Relaxed point defects in SnI2Sr3 (C2/m)

Each is one defect in a periodic cell, named by the atoms that it adds and removes. Nearby atoms may have rearranged, and its site needn't be the most stable one. Unless it was free, the lattice is the bulk crystal's, which may come from another functional.

One Sr vacancy (I16Sn8Sr23, charge -2), relaxed in r2SCAN+rVV10:
47
Lattice="7.0121 7.3109 -7.8149 -7.0121 7.3109 7.8149 9.9103 7.3109 7.8137" pbc="T T T"
I 5.596 7.359 -3.924
I 9.911 9.41 -3.881
Sr 6.926 9.968 -1.813
Sr 11.128 11.965 -1.795
Sr 2.676 2.681 -1.652
Sr 2.692 11.988 -1.72
Sr 3.009 7.264 -1.636
Sn 4.253 4.851 -0.009
I 8.478 7.323 0.009
Sn 4.247 9.77 -0.021
Sn 0.006 12.148 0.046
Sn 8.456 12.145 -0.009
I 4.248 14.602 0.016
I 12.682 14.59 0.004
Sr 5.411 7.279 1.658
Sr 1.539 9.858 1.711
Sr 9.988 9.934 1.736
Sr 5.753 11.971 1.732
Sr 9.661 14.615 1.668
Sr 1.197 14.684 1.676
I -1.35 9.497 3.869
I 7.083 9.54 3.862
I 2.833 12.329 3.895
I 11.3 12.409 3.875
I 7.079 14.613 3.894
I 11.302 16.87 3.894
I -1.608 5.107 4.006
I 2.976 7.445 4.004
Sr 0.268 7.294 6.094
Sr 8.74 7.32 6.146
Sr 4.15 9.928 6.091
Sr -0.101 11.984 6.08
Sr 8.425 11.978 6.107
Sr 4.477 14.629 6.123
Sr 8.391 17.262 6.092
I 9.859 14.657 7.657
Sn 1.44 9.752 7.824
Sn 9.902 9.771 7.803
Sn 5.675 12.163 7.788
Sn 5.676 17.098 7.824
Sr -1.31 9.962 9.541
Sr 7.264 9.968 9.528
Sr 2.982 11.979 9.523
Sr 6.931 14.601 9.46
Sr 7.207 19.308 9.566
I 0.063 12.385 11.733
I 4.267 14.58 11.663

One interstitial I atom (I17Sn8Sr24, charge +1), loosely relaxed in r2SCAN+rVV10:
49
Lattice="7.0121 7.3109 -7.8149 -7.0121 7.3109 7.8149 9.9103 7.3109 7.8137" pbc="T T T"
I 5.585 7.325 -3.773
I 9.999 9.4 -3.695
Sr 2.704 12.058 -1.779
Sr 6.861 9.939 -1.669
Sr 11.112 12.063 -1.653
Sr 2.685 7.287 -1.434
Sn 0.019 2.064 0
Sn 4.22 4.762 -0.023
I 8.461 7.314 -0.002
Sn 4.162 9.83 0.03
Sn 8.434 12.168 0.039
I 4.24 14.62 0.003
I -0.02 5.569 0.089
Sr 5.329 7.302 1.555
Sr 10.014 9.927 1.713
Sr 5.738 12.056 1.701
Sr 9.65 14.635 1.702
Sr 14.181 12.104 1.797
Sr 1.725 10.301 2.017
Sr 1.35 14.623 1.997
Sr 1.887 4.302 2.068
I 6.907 9.423 3.725
I 2.838 7.244 3.89
I -1.356 9.598 3.876
I 11.266 12.338 3.929
I 7.079 14.676 3.927
I 11.337 16.926 3.866
I -1.434 5.021 3.951
I 2.984 12.501 4.076
Sr 8.129 11.68 5.718
Sr 8.552 7.336 5.819
Sr 8.085 17.668 5.798
Sr -4.262 9.839 6.013
Sr 0.26 7.297 6.111
Sr 4.155 9.869 6.098
Sr -0.094 12.002 6.097
Sr 4.58 14.636 6.253
I 9.921 16.185 7.727
I 5.668 7.324 7.817
Sn 1.475 9.76 7.776
Sn 5.732 12.098 7.764
Sn 5.706 17.167 7.841
Sn 9.891 19.907 7.81
Sr 7.232 14.62 9.241
Sr -1.189 9.868 9.478
Sr 3.043 11.995 9.481
Sr 7.199 9.893 9.589
I -0.078 12.528 11.515
I 4.318 14.619 11.587

One interstitial Sn atom (I16Sn9Sr24, charge +2), relaxed in r2SCAN+rVV10:
49
Lattice="7.0121 7.3109 -7.8149 -7.0121 7.3109 7.8149 9.9103 7.3109 7.8137" pbc="T T T"
I 5.764 7.258 -3.859
I 9.932 9.49 -3.813
Sr 2.725 11.908 -1.878
Sr 6.899 9.907 -1.764
Sr 3.017 7.294 -1.655
Sr 11.186 11.987 -1.66
Sn 4.218 4.809 -0.058
I 8.443 7.382 -0.051
I 4.186 14.538 -0.078
Sn 4.182 9.821 -0.025
Sn 8.464 12.041 0.04
I 12.733 14.599 0.033
I 0.166 7.111 0.224
Sr 5.328 7.33 1.632
Sr 1.135 14.377 1.558
Sr 1.571 4.511 1.737
Sr 1.501 9.806 1.71
Sr 5.661 11.995 1.748
Sr 9.799 14.408 1.707
Sr 14.297 12.133 1.99
Sr 9.488 9.861 2.1
I 11.83 16.734 3.72
I 7.042 14.433 3.771
I -1.312 5.06 3.947
I 6.712 5.286 3.879
I 2.707 12.27 3.901
I 2.842 7.365 4.037
I -1.204 9.561 3.979
I 6.808 9.571 4.05
I 11.236 12.49 4.065
Sr 8.736 17.369 4.291
Sr 8.572 7.255 6.032
Sr -4.267 9.909 5.952
Sr 8.535 12.021 6.095
Sr 4.114 10.017 6.238
Sr 0.008 11.941 6.245
Sr 0.356 7.367 6.318
Sr 4.84 14.949 6.25
Sn 7.457 17.277 7.11
Sn 9.639 19.11 7.473
Sn 9.986 9.577 7.718
Sn 5.84 12.301 7.741
Sn 1.527 9.81 8.293
Sn 5.243 17.282 8.646
Sr 7.338 9.997 9.446
Sr 3.188 12.37 9.356
Sr -1.462 9.88 9.539
Sr 7.084 14.615 9.611
I 4.287 14.513 11.766

One interstitial Sn atom (I16Sn9Sr24, charge -2), relaxed in r2SCAN+rVV10:
49
Lattice="7.0121 7.3109 -7.8149 -7.0121 7.3109 7.8149 9.9103 7.3109 7.8137" pbc="T T T"
I 5.511 7.315 -3.986
I 9.713 9.585 -3.892
Sr 2.37 2.803 -1.924
Sr 2.356 11.821 -1.931
Sr 6.887 9.912 -1.764
Sr 11.019 12.037 -1.785
Sr 2.926 7.311 -1.739
Sn 4.147 4.836 -0.111
I 8.378 7.307 -0.078
Sn 4.144 9.79 -0.118
Sn 8.344 12.15 -0.008
I 4.352 14.623 0.859
Sr 1.479 4.659 1.641
Sr 5.302 7.313 1.604
Sr 1.478 9.965 1.636
Sr 1.118 14.623 1.607
Sr 9.526 14.62 1.604
Sr 9.987 9.922 1.693
Sr 14.13 11.984 1.659
Sr 5.712 11.842 1.785
I -1.1 4.752 3.711
I -1.092 9.866 3.707
I 11.207 12.514 3.795
I 11.216 16.721 3.788
I 2.7 7.313 3.888
I 6.876 9.475 3.888
I 2.698 12.343 3.921
I 7.166 14.631 4.002
I -3.446 7.312 5.009
Sr 4.006 9.89 6.022
Sr -0.128 12.017 6.047
Sr 8.31 11.983 6.018
Sr 4.41 14.622 6.042
Sr 8.307 17.268 6.021
Sr 8.626 7.31 6.067
Sr -0.1 7.302 6.225
Sn 5.601 12.104 7.645
Sn 5.601 17.133 7.656
I 5.56 7.309 7.791
Sn 1.329 9.773 7.797
Sn 9.792 9.775 7.793
I 9.788 14.623 7.786
Sn 9.792 19.473 7.797
Sr 7.113 9.945 9.473
Sr 2.974 11.997 9.496
Sr 6.581 14.615 9.456
Sr -1.296 10.089 9.6
Sn 3.814 14.603 11.436
I -0.135 12.457 11.702

One interstitial Sn atom (I16Sn9Sr24, charge -4), relaxed in r2SCAN+rVV10:
49
Lattice="7.0121 7.3109 -7.8149 -7.0121 7.3109 7.8149 9.9103 7.3109 7.8137" pbc="T T T"
I 9.82 9.47 -4.042
I 5.804 7.357 -3.857
Sr 11.53 11.877 -2.003
Sr 7.02 9.893 -1.783
Sr 3.102 7.284 -1.729
Sr 2.741 11.855 -1.671
Sn 8.671 12.159 -0.273
Sn 4.204 4.712 -0.238
Sn 4.38 9.641 0.077
Sn 0.071 12.057 0.086
I 12.929 14.432 0.801
Sr 1.507 4.432 1.437
Sr 5.974 12.017 1.534
Sr 9.718 14.658 1.494
Sr 10.113 9.979 1.571
Sr 1.194 14.6 1.563
Sr 1.64 9.878 1.739
Sr 5.559 6.966 1.792
I 2.019 6.995 3.293
I 7.584 10.055 3.607
I 2.998 12.576 3.716
I 7.114 14.488 3.774
I -1.533 4.898 3.935
I -1.469 9.393 3.935
I 11.246 12.349 3.892
I 11.467 16.807 3.894
I 5.206 7.651 5.027
Sr 8.451 6.982 5.939
Sr -4.386 9.817 5.914
Sr 4.048 10.365 5.945
Sr 8.413 17.312 5.896
Sr 0.258 7.252 5.997
Sr -0.07 11.992 5.958
Sr 8.371 12.013 6.075
Sr 4.569 14.661 6.087
Sn 1.465 9.727 7.549
Sn 9.791 9.585 7.606
I 1.514 14.616 7.603
I 9.923 14.6 7.564
I -2.749 7.261 7.708
Sn 5.814 16.988 7.837
Sn 5.684 12.208 7.854
Sr -1.122 9.986 9.532
Sr 7.215 9.951 9.491
Sr 6.96 14.567 9.521
Sr 2.82 11.954 9.589
Sr 7.341 19.081 9.656
Sn 0.259 12.047 11.542
I 4.448 14.477 11.788

One interstitial Sn atom (I16Sn9Sr24, charge +1, atomic moments summing to 0.4 μB), relaxed in r2SCAN+rVV10:
49
Lattice="7.0121 7.3109 -7.8149 -7.0121 7.3109 7.8149 9.9103 7.3109 7.8137" pbc="T T T"
I 5.771 7.254 -3.873
I 9.951 9.486 -3.792
Sr 2.697 11.882 -1.863
Sr 6.894 9.927 -1.762
Sr 3.021 7.279 -1.646
Sr 11.309 11.886 -1.548
Sn 4.229 4.787 -0.06
I 8.436 7.379 -0.066
Sn 4.185 9.801 -0.03
Sn 8.446 12.092 -0.02
I 12.739 14.618 0.037
I 0.22 7.062 0.289
Sr 1.112 14.346 1.496
Sr 5.31 7.326 1.624
Sr 1.483 9.82 1.676
Sr 5.673 12.007 1.689
Sr 9.784 14.409 1.688
Sr 1.606 4.478 1.762
Sr 9.441 9.897 2.037
Sr 14.305 12.147 1.956
I 11.81 16.731 3.718
I 6.762 5.351 3.845
I 7.011 14.424 3.75
I -1.326 5.05 3.936
I 2.691 12.268 3.88
I 2.861 7.385 4.031
I -1.178 9.571 3.974
I 6.799 9.611 4.044
I 11.206 12.528 4.081
Sr 8.71 17.386 4.364
Sr -4.277 9.921 5.917
Sr 8.581 7.279 6.017
Sr 8.524 12.064 6.119
Sr 4.105 10.026 6.232
Sr 0.012 11.933 6.245
Sr 0.36 7.388 6.292
Sr 4.871 14.985 6.299
Sn 7.417 17.141 7.139
Sn 9.6 19.088 7.428
I -2.841 7.244 7.718
Sn 9.988 9.595 7.713
Sn 5.82 12.292 7.747
Sn 1.529 9.816 8.286
Sn 5.251 17.266 8.791
Sr 7.334 10.01 9.436
Sr 3.168 12.37 9.376
Sr -1.438 9.882 9.557
Sr 7.09 14.635 9.592
I 4.309 14.459 11.802

One interstitial Sn atom (I16Sn9Sr24, charge -3, atomic moments summing to 0.4 μB), relaxed in r2SCAN+rVV10:
49
Lattice="7.0121 7.3109 -7.8149 -7.0121 7.3109 7.8149 9.9103 7.3109 7.8137" pbc="T T T"
I 9.823 9.441 -4.048
I 5.812 7.315 -3.854
Sr 11.426 11.799 -2.012
Sr 3.097 7.291 -1.77
Sr 7.01 9.909 -1.806
Sr 2.744 11.876 -1.704
Sn 8.648 12.171 -0.265
Sn 4.181 4.739 -0.236
Sn 4.364 9.66 0.02
Sn 0.053 12.068 0.031
I 12.905 14.494 0.805
Sr 1.487 4.501 1.451
Sr 10.111 9.974 1.549
Sr 5.951 11.99 1.539
Sr 1.193 14.573 1.577
Sr 9.715 14.603 1.572
Sr 5.542 7.024 1.702
Sr 1.619 9.874 1.665
I 2.02 7.08 3.348
I 7.585 10.023 3.595
I 2.938 12.441 3.799
I 7.094 14.493 3.78
I -1.508 4.955 3.928
I -1.439 9.452 3.933
I 11.25 12.33 3.884
I 11.42 16.839 3.898
I 5.3 7.487 4.986
Sr 8.538 7.031 5.94
Sr -4.378 9.826 5.93
Sr 8.413 17.29 5.889
Sr -0.059 11.981 6.017
Sr 8.406 11.987 6.049
Sr 0.26 7.312 6.07
Sr 4.077 10.192 6.058
Sr 4.567 14.613 6.078
Sn 9.823 9.593 7.635
I 1.517 14.631 7.595
I 9.931 14.597 7.557
I -2.761 7.254 7.741
Sn 1.455 9.764 7.751
Sn 5.726 12.188 7.827
Sn 5.808 16.99 7.795
Sr -1.262 9.968 9.52
Sr 7.252 9.961 9.521
Sr 6.995 14.584 9.483
Sr 2.934 12.037 9.593
Sr 7.324 19.112 9.609
Sn 0.249 12.084 11.443
I 4.468 14.519 11.755

One interstitial Sr atom (I16Sn8Sr25, charge +2), relaxed in r2SCAN+rVV10:
49
Lattice="7.0121 7.3109 -7.8149 -7.0121 7.3109 7.8149 9.9103 7.3109 7.8137" pbc="T T T"
I 5.632 7.308 -3.921
I 9.826 9.497 -3.898
Sr 6.831 10.081 -1.791
Sr 2.536 12.022 -1.847
Sr 3.109 7.282 -1.642
Sr 11.041 11.921 -1.634
I 8.424 7.526 -0.376
Sn 4.114 9.915 -0.106
Sn 0.193 2.491 -0.04
I 0.062 7.299 -0.036
Sn 4.447 4.883 0.13
Sn 8.385 12.192 0.076
I 12.664 14.662 0.061
Sr 9.955 9.904 1.735
Sr 1.428 9.983 1.659
Sr 14.15 12 1.684
Sr 1.203 14.585 1.66
Sr 9.666 14.589 1.726
Sr 1.602 4.699 1.765
Sr 5.1 7.717 1.783
Sr 5.687 12.015 1.752
I -1.342 5.122 3.85
I -1.419 9.498 3.887
I 7.063 9.546 3.884
I 2.852 12.33 3.904
I 11.406 12.373 3.9
I 7.043 14.56 3.904
I 2.678 7.421 3.951
I 11.395 16.646 3.983
I 6.766 5.206 4.443
Sr -0.082 11.917 5.75
Sr -4.193 10.007 6.048
Sr 8.595 11.984 5.971
Sr 4.173 9.912 6.099
Sr 8.318 17.226 6.098
Sr 0.226 7.309 6.181
Sr 8.728 7.395 6.151
Sr 4.516 14.551 6.154
I -2.871 7.21 7.61
Sn 5.927 12.076 7.671
Sn 9.829 19.506 7.789
Sn 1.434 9.866 7.947
Sn 5.636 17.02 7.854
Sr 0.329 12.502 9.219
Sr 6.95 14.584 9.443
Sr -1.526 9.474 9.524
Sr 7.429 9.884 9.498
Sr 3.653 11.67 9.659
I 4.195 14.502 11.587

I in place of one Sr atom (I17Sn8Sr23, charge +1), relaxed in r2SCAN+rVV10:
48
Lattice="7.0121 7.3109 -7.8149 -7.0121 7.3109 7.8149 9.9103 7.3109 7.8137" pbc="T T T"
I 5.528 7.334 -3.857
I 9.826 9.413 -3.783
Sr 6.91 10.031 -1.802
Sr 11.075 12.077 -1.799
Sr 2.69 11.961 -1.743
Sr 3.061 6.931 -1.422
I 8.485 7.385 -0.078
Sn 4.195 9.63 -0.058
Sn 8.423 12.273 -0.026
Sn -0.033 12.441 0.042
Sn 0.052 1.943 0.146
Sn 4.952 4.39 0.073
I 4.269 14.475 0.116
I 1.392 4.662 0.561
Sr 1.486 9.925 1.64
Sr 5.524 7.299 1.703
Sr 9.992 10.019 1.684
Sr 5.772 11.863 1.703
Sr 14.136 12.085 1.728
Sr 9.506 14.76 1.667
Sr 1.42 14.463 1.983
I -1.353 9.57 3.799
I 7.126 9.629 3.906
I 3.03 12.233 3.911
I 11.198 16.941 3.861
I -1.622 5.124 3.99
I 2.973 7.536 4.007
I 11.348 12.268 4
I 7.139 14.382 4.009
Sr 0.085 12.166 5.649
Sr 8.585 7.329 5.905
Sr 8.304 17.54 6.011
Sr 0.166 7.357 6.056
Sr 4.02 9.96 6.217
Sr 4.533 14.63 6.176
Sr -4.193 9.77 6.264
Sr 8.578 11.92 6.292
I 9.774 15.105 7.474
Sn 5.734 12.116 7.845
Sn 5.66 17.175 7.752
I 5.584 7.39 7.856
Sn 1.034 10.035 7.867
Sr 6.953 14.686 9.415
Sr 2.967 12.132 9.55
Sr 7.149 9.93 9.689
Sr -1.34 9.561 10.023
I 0.03 12.467 11.679
I 4.304 14.698 11.673

I in place of one Sr atom (I17Sn8Sr23, charge -1), relaxed in r2SCAN+rVV10:
48
Lattice="7.0121 7.3109 -7.8149 -7.0121 7.3109 7.8149 9.9103 7.3109 7.8137" pbc="T T T"
I 5.516 7.312 -4.001
I 9.929 9.681 -3.895
Sr 6.958 9.955 -1.792
Sr 3.025 7.311 -1.724
Sr 11.188 11.961 -1.689
Sr 2.629 12.158 -1.496
Sn 4.241 4.844 -0.052
Sn 4.242 9.78 -0.053
I 8.46 7.312 -0.017
Sn 8.495 12.13 0.044
I 12.705 14.622 0.095
I 1.034 14.625 0.615
Sr 5.46 7.311 1.596
Sr 5.739 11.985 1.718
Sr 9.67 14.621 1.711
Sr 1.585 4.787 1.772
Sr 1.585 9.839 1.768
Sr 10.003 9.92 1.781
Sr 14.131 11.941 1.883
I -1.317 5.131 3.932
I 2.993 7.307 3.933
I -1.31 9.493 3.933
I 7.053 9.485 3.924
I 2.915 12.252 3.917
I 11.251 12.364 3.948
I 7.021 14.623 3.888
I 11.249 16.876 3.948
Sr 8.271 12.069 5.95
Sr 8.272 17.175 5.949
Sr -0.053 11.978 6.025
Sr 0.433 7.311 6.115
Sr 4.175 9.973 6.124
Sr 4.435 14.622 6.14
Sr 8.648 7.312 6.275
Sr -4.386 9.777 6.321
I -2.382 7.313 7.681
I 9.898 14.621 7.748
Sn 1.484 9.802 7.86
Sn 9.722 10.119 7.863
Sn 5.684 12.197 7.861
Sn 5.683 17.047 7.861
Sn 9.725 19.128 7.859
Sr -1.273 9.949 9.533
Sr 6.958 14.622 9.512
Sr 2.991 12.013 9.596
Sr 7.116 9.991 9.699
I 0.043 12.443 11.734
I 4.278 14.621 11.825

I in place of one Sr atom (I17Sn8Sr23, charge -3), relaxed in r2SCAN+rVV10:
48
Lattice="7.0121 7.3109 -7.8149 -7.0121 7.3109 7.8149 9.9103 7.3109 7.8137" pbc="T T T"
I 5.598 7.304 -3.879
I 9.933 9.378 -3.892
Sr 6.892 9.932 -1.838
Sr 11.205 11.823 -1.783
Sr 2.641 2.689 -1.572
Sr 3.017 7.226 -1.592
Sr 2.587 11.929 -1.624
Sn 8.495 12.099 -0.088
Sn 4.242 9.73 0.034
I 4.264 14.567 -0.04
Sn -0.028 2.423 0.062
Sn 4.243 4.837 0.083
Sn -0.043 12.133 0.144
I 12.731 14.559 0.216
Sr 5.529 7.256 1.63
Sr 9.646 14.581 1.619
Sr 10.054 9.863 1.655
Sr 5.8 11.966 1.665
Sr 1.223 14.663 1.726
Sr 1.599 9.932 1.833
I 0.651 6.923 2.583
I 7.292 9.515 3.739
I 6.94 14.558 3.687
I 11.313 12.28 3.812
I 11.287 16.914 3.82
I 2.879 12.35 3.924
I -1.952 4.778 4.126
I -1.786 9.699 4.082
I 3.834 7.334 4.403
Sr 0.376 7.243 5.891
Sr 8.392 11.777 5.992
Sr 8.384 17.401 6.007
Sr 4.228 10.001 6.145
Sr -0.17 11.96 6.074
Sr 4.558 14.594 6.086
Sr 8.756 7.299 6.163
I 9.692 14.61 6.797
Sn 1.462 9.727 7.727
I 1.509 14.597 7.726
Sn 5.765 12.188 7.791
Sn 5.774 16.996 7.801
Sr 7.322 14.547 9.39
Sr -1.276 9.9 9.495
Sr 7.212 9.909 9.534
Sr 3.03 11.978 9.46
Sr 7.149 19.247 9.596
I 0.269 12.348 11.624
I 4.277 14.534 11.635

I in place of one Sr atom (I17Sn8Sr23, charge -2, atomic moments summing to 0.4 μB), relaxed in r2SCAN+rVV10:
48
Lattice="7.0121 7.3109 -7.8149 -7.0121 7.3109 7.8149 9.9103 7.3109 7.8137" pbc="T T T"
I 5.631 7.285 -3.862
I 9.935 9.375 -3.866
Sr 6.879 9.911 -1.789
Sr 11.176 11.816 -1.762
Sr 2.968 7.229 -1.64
Sr 2.594 11.894 -1.636
Sn 8.476 12.094 -0.064
I 4.293 14.532 -0.084
Sn 4.204 9.676 0.049
Sn 0.137 2.511 0.079
Sn 4.094 4.733 0.069
Sn -0.038 12.208 0.1
I 12.752 14.64 0.2
Sr 9.636 14.579 1.625
Sr 5.449 7.215 1.655
Sr 10.044 9.87 1.664
Sr 5.773 11.93 1.673
Sr 14.159 11.995 1.738
Sr 1.303 14.643 1.735
Sr 1.516 9.927 1.793
I 0.654 6.896 2.575
I 6.93 14.515 3.704
I 7.285 9.516 3.785
I 11.322 12.293 3.811
I 11.315 16.899 3.804
I 2.861 12.329 3.921
I -1.648 9.798 3.999
I -1.927 4.752 4.152
I 3.794 7.325 4.434
Sr 0.389 7.231 5.894
Sr -4.313 9.851 6.042
Sr 8.416 11.837 5.982
Sr 8.361 17.448 5.994
Sr -0.219 11.958 6.129
Sr 4.557 14.587 6.108
Sr 8.805 7.378 6.168
Sr 4.191 10.013 6.151
I 9.677 14.674 6.815
Sn 1.417 9.742 7.762
Sn 5.79 12.167 7.795
I 1.469 14.57 7.753
Sn 5.775 17.004 7.816
Sr 7.31 14.553 9.398
Sr -1.307 9.828 9.529
Sr 7.268 9.936 9.548
Sr 3.043 11.973 9.478
I 0.267 12.391 11.606
I 4.331 14.566 11.639

Sn in place of one Sr atom (I16Sn9Sr23, charge -2), relaxed in r2SCAN+rVV10:
48
Lattice="7.0121 7.3109 -7.8149 -7.0121 7.3109 7.8149 9.9103 7.3109 7.8137" pbc="T T T"
I 5.617 7.371 -3.909
I 9.91 9.236 -3.734
Sr 6.914 9.982 -1.78
Sr 11.079 11.981 -1.795
Sr 2.661 11.988 -1.719
Sr 2.906 7.297 -1.639
Sn 4.303 4.799 -0.188
I 8.423 7.294 0.014
Sn 4.214 9.751 -0.004
Sn -0.023 12.2 0.037
Sn 8.441 12.173 0.021
I 4.246 14.6 0.016
I 12.724 14.653 0.054
Sn 1.801 4.348 1.184
Sr 5.391 7.281 1.662
Sr 1.508 9.917 1.735
Sr 9.98 9.942 1.749
Sr 9.644 14.649 1.689
Sr 1.268 14.655 1.701
Sr 5.739 11.959 1.757
Sr 14.202 12.013 1.762
I -1.35 9.518 3.877
I 7.115 9.55 3.894
I 2.849 12.322 3.923
I 11.263 12.432 3.919
I 7.056 14.602 3.909
I 11.321 16.868 3.895
I -1.651 5.133 4.035
I 3.025 7.508 4.036
Sr -4.275 9.878 5.986
Sr -0.038 11.994 6.014
Sr 8.335 17.34 6.045
Sr 0.288 7.306 6.086
Sr 8.708 7.336 6.124
Sr 4.15 9.953 6.138
Sr 8.475 12.094 6.147
Sr 4.506 14.574 6.202
Sn 9.997 9.724 7.709
I 9.798 14.835 7.684
Sn 1.394 9.79 7.847
Sn 5.653 17.117 7.815
Sn 5.736 12.135 7.861
Sr 6.913 14.657 9.494
Sr -1.38 9.914 9.554
Sr 7.316 9.98 9.596
Sr 2.978 11.983 9.568
I -0.028 12.408 11.717
I 4.25 14.589 11.667

Sn in place of one Sr atom (I16Sn9Sr23, charge -1, atomic moments summing to 0.3 μB), relaxed in r2SCAN+rVV10:
48
Lattice="7.0121 7.3109 -7.8149 -7.0121 7.3109 7.8149 9.9103 7.3109 7.8137" pbc="T T T"
I 5.62 7.371 -3.905
I 9.933 9.261 -3.751
Sr 6.928 9.99 -1.787
Sr 11.083 11.971 -1.789
Sr 2.671 11.987 -1.709
Sr 2.919 7.3 -1.65
Sn 4.269 4.783 -0.164
Sn 0.104 2.45 -0.089
I 8.419 7.294 0.011
Sn 4.226 9.744 -0.016
Sn -0.017 12.203 0.043
Sn 8.441 12.173 0.015
I 4.241 14.609 0.005
I 12.726 14.655 0.055
Sn 1.786 4.384 1.249
Sr 5.38 7.284 1.67
Sr 1.518 9.898 1.718
Sr 9.96 9.944 1.739
Sr 5.742 11.959 1.739
Sr 9.643 14.64 1.683
Sr 1.269 14.658 1.706
Sr 14.198 12.019 1.754
I -1.343 9.525 3.873
I 7.102 9.551 3.908
I 2.836 12.304 3.916
I 11.274 12.414 3.911
I 7.059 14.606 3.907
I 11.307 16.876 3.899
I -1.649 5.125 4.037
I 3.02 7.509 4.041
Sr -4.27 9.876 5.966
Sr -0.049 11.984 6.038
Sr 0.284 7.301 6.086
Sr 8.723 7.346 6.147
Sr 4.149 9.944 6.141
Sr 8.454 12.084 6.123
Sr 8.33 17.334 6.071
Sr 4.504 14.588 6.198
I 9.796 14.804 7.658
Sn 1.397 9.785 7.85
Sn 5.73 12.138 7.84
Sn 5.649 17.115 7.838
Sr 2.984 11.986 9.545
Sr 6.917 14.64 9.489
Sr -1.36 9.909 9.554
Sr 7.31 10.004 9.591
I -0.013 12.405 11.719
I 4.245 14.591 11.668

Sr in place of one I atom (I15Sn8Sr25, charge +1), relaxed in r2SCAN+rVV10:
48
Lattice="7.0121 7.3109 -7.8149 -7.0121 7.3109 7.8149 9.9103 7.3109 7.8137" pbc="T T T"
I 10.002 9.35 -3.987
I 5.697 7.125 -3.94
Sr 5.683 12.189 -2.573
Sr 2.233 11.994 -1.891
Sr 11.181 11.975 -1.875
Sr 3.021 7.286 -1.776
Sr 2.706 2.662 -1.746
Sr 7.335 9.329 -1.714
Sn 4.329 9.914 -0.406
Sn 8.304 12.19 -0.391
Sn 0.021 2.425 -0.024
Sn 4.196 4.912 0.034
I 12.633 14.625 0.004
Sr 5.39 7.424 1.601
Sr 1.621 9.971 1.562
Sr 5.747 12.022 1.582
Sr 1.24 14.577 1.605
Sr 9.589 14.557 1.569
Sr 9.903 10.051 1.654
Sr 1.458 4.666 1.76
Sr 14.093 11.989 1.754
I 2.955 7.622 3.848
I 7.04 9.665 3.829
I 2.899 12.323 3.847
I 7.049 14.512 3.845
I -1.388 9.7 3.89
I 11.205 12.381 3.856
I 11.123 16.688 3.919
Sr 0.446 7.765 6.045
Sr 8.609 7.336 6.126
Sr -0.098 12.025 6.127
Sr 8.4 11.998 6.115
Sr 8.269 17.215 6.059
Sr 4.211 10.024 6.155
Sr 4.538 14.538 6.173
I -2.745 7.29 7.603
I 9.933 14.662 7.765
Sn 5.579 17.084 7.805
Sn 9.74 19.455 7.836
Sn 1.523 9.92 7.946
Sn 5.769 12.159 7.937
I 1.564 14.452 8.082
Sr -1.262 9.976 9.546
Sr 7.285 9.88 9.61
Sr 6.921 14.662 9.571
Sr 3.126 11.98 9.738
I -0.011 12.446 11.707
I 4.164 14.768 11.698

Sr in place of one I atom (I15Sn8Sr25, charge +3), relaxed in r2SCAN+rVV10:
48
Lattice="7.0121 7.3109 -7.8149 -7.0121 7.3109 7.8149 9.9103 7.3109 7.8137" pbc="T T T"
I 5.671 7.014 -3.947
Sr 5.607 12.282 -2.387
Sr 2.133 11.947 -1.957
Sr 11.193 12.011 -1.99
Sr 2.984 7.234 -1.796
Sr 7.374 9.268 -1.839
Sr 2.639 2.701 -1.681
Sn 4.348 9.914 -0.541
Sn 8.291 12.192 -0.539
Sn 4.246 4.915 0.027
I 0.02 7.357 0.047
Sn -0.02 2.451 0.197
Sr 1.627 9.988 1.515
Sr 9.582 14.537 1.548
Sr 5.449 7.436 1.568
Sr 9.882 10.053 1.599
Sr 5.751 12.025 1.557
Sr 1.263 14.505 1.641
Sr 14.057 11.973 1.733
Sr 1.606 4.692 1.81
I 2.996 7.669 3.799
I 7.071 9.733 3.827
I 2.987 12.272 3.826
I 7.058 14.424 3.837
I 3.041 16.607 3.789
I -1.381 9.6 3.877
I 11.14 12.326 3.866
I 11.069 16.616 3.92
Sr 0.545 7.843 6.03
Sr 8.249 17.209 6.026
Sr -0.062 12.006 6.116
Sr 8.61 7.388 6.173
Sr 4.272 10.047 6.204
Sr 4.561 14.505 6.184
Sr 8.406 12.03 6.253
I -2.758 7.298 7.469
Sn 5.526 17.133 7.711
I 5.595 7.287 7.785
Sn 9.711 19.453 7.821
Sn 1.58 9.944 7.975
I 1.586 14.464 8.049
Sn 5.767 12.171 8.133
Sr 6.826 14.839 9.515
Sr -1.216 9.982 9.552
Sr 7.147 9.728 9.708
Sr 3.056 12.018 9.837
I 0.028 12.502 11.695
I 4.179 14.856 11.753

Sr in place of one I atom (I15Sn8Sr25, charge -1), relaxed in r2SCAN+rVV10:
48
Lattice="7.0121 7.3109 -7.8149 -7.0121 7.3109 7.8149 9.9103 7.3109 7.8137" pbc="T T T"
I 5.705 7.133 -3.934
Sr 2.232 11.975 -1.972
Sr 2.696 2.655 -1.767
Sr 3.018 7.271 -1.772
Sr 7.343 9.359 -1.764
Sr 11.201 11.943 -1.834
Sn 4.323 9.904 -0.4
Sn 8.31 12.183 -0.378
I 12.625 14.633 0.032
Sn 4.174 4.898 0.065
Sr 1.61 9.97 1.547
Sr 5.427 7.43 1.581
Sr 5.745 12.024 1.585
Sr 9.586 14.547 1.583
Sr 1.229 14.595 1.578
Sr 9.878 10.04 1.68
Sr 1.44 4.647 1.825
Sr 14.116 11.993 1.762
I 7.012 9.694 3.818
I 2.863 12.319 3.835
I 7.027 14.521 3.831
I 3.043 16.63 3.837
I 3.027 7.637 3.859
I -1.32 9.716 3.868
I 11.225 12.362 3.852
I 11.04 16.609 3.933
Sr -1.337 4.896 5.225
Sr 0.486 7.743 6.012
Sr 8.566 7.355 6.138
Sr 4.218 10.029 6.133
Sr -0.114 12.023 6.14
Sr 8.41 12.008 6.071
Sr 8.252 17.192 6.084
Sr 4.535 14.545 6.166
I -2.733 7.327 7.638
Sn 9.92 9.757 7.764
I 9.919 14.662 7.753
Sn 9.745 19.464 7.798
Sn 1.535 9.918 7.946
Sn 5.783 12.162 7.862
Sn 5.589 17.049 7.874
I 1.58 14.449 8.034
Sr -1.249 9.954 9.541
Sr 7.312 10.019 9.69
Sr 3.194 11.985 9.734
Sr 6.91 14.562 9.673
I -0.023 12.438 11.714
I 4.041 14.848 11.678
